Relaxed structures from a DFT study of the aqueous cleavage of the Si-O bond of Si(CH3)3-OSi(OH)3 (a cluster model of a silylated oxide or low-k film) by water; 3 further explicit waters

They can include metastable forms and fragments. Learned potentials proposed many of the starting structures.

The reactants' complex (3 C, 20 H, 8 O and 2 Si atoms, singlet), relaxed in B3LYP-D4 in a continuum of water:
33
pbc="F F F"
C 2.306 -0.48 -2.295
Si 0.842 -1.169 -1.369
C 1.379 -2.041 0.186
C -0.199 -2.271 -2.448
O -0.15 0.115 -0.908
Si -0.079 1.744 -0.744
O -1.561 2.308 -0.39
O 0.299 2.465 -2.169
O 1.049 2.145 0.363
O 1.079 0.766 2.657
O -2.205 2.685 2.18
O -1.566 0.117 2.869
O -2.288 -1.001 0.517
H 1.991 0.049 -3.21
H 2.88 0.223 -1.668
H 2.985 -1.297 -2.593
H 2.035 -1.395 0.791
H 1.938 -2.959 -0.06
H 0.51 -2.325 0.802
H -1.084 -2.637 -1.903
H 0.383 -3.147 -2.78
H -0.546 -1.731 -3.344
H -1.797 2.476 0.564
H 1.111 2.198 -2.624
H 1.086 1.622 1.211
H -1.616 -0.575 -0.059
H 1.61 -0.042 2.583
H -1.998 1.795 2.556
H -1.59 3.294 2.618
H 0.149 0.453 2.782
H -1.928 -0.364 3.629
H -3.14 -0.666 0.198
H -1.885 -0.359 2.057

The products' complex (3 C, 20 H, 8 O and 2 Si atoms, singlet), relaxed in B3LYP-D4 in a continuum of water:
33
pbc="F F F"
C 1.205 0.343 2.959
Si 0.884 1.332 1.416
C 2.344 2.39 0.944
C -0.671 2.352 1.547
O -2.635 0.033 -1.332
Si -2.528 -1.472 -0.691
O -2.125 -2.587 -1.817
O -1.494 -1.479 0.579
O -4.009 -1.949 -0.188
O -0.146 0.642 -2.33
O 1.928 -2.121 -0.576
O 0.642 0.169 0.214
O 0.359 -2.001 -2.793
H 0.347 -0.305 3.2
H 2.096 -0.296 2.839
H 1.379 1.012 3.818
H 2.528 3.16 1.712
H 3.259 1.784 0.842
H 2.164 2.905 -0.014
H -1.538 1.715 1.787
H -0.577 3.116 2.337
H -0.881 2.87 0.596
H -1.237 -2.473 -2.239
H -0.698 -0.895 0.509
H -4.419 -1.483 0.555
H -1.814 0.396 -1.741
H 0.146 1.33 -2.947
H 1.669 -2.849 0.009
H 0.991 -2.146 -2.04
H 0.434 0.484 -0.701
H 1.532 -1.313 -0.17
H 0.748 -2.437 -3.566
H 0.119 -0.228 -2.717
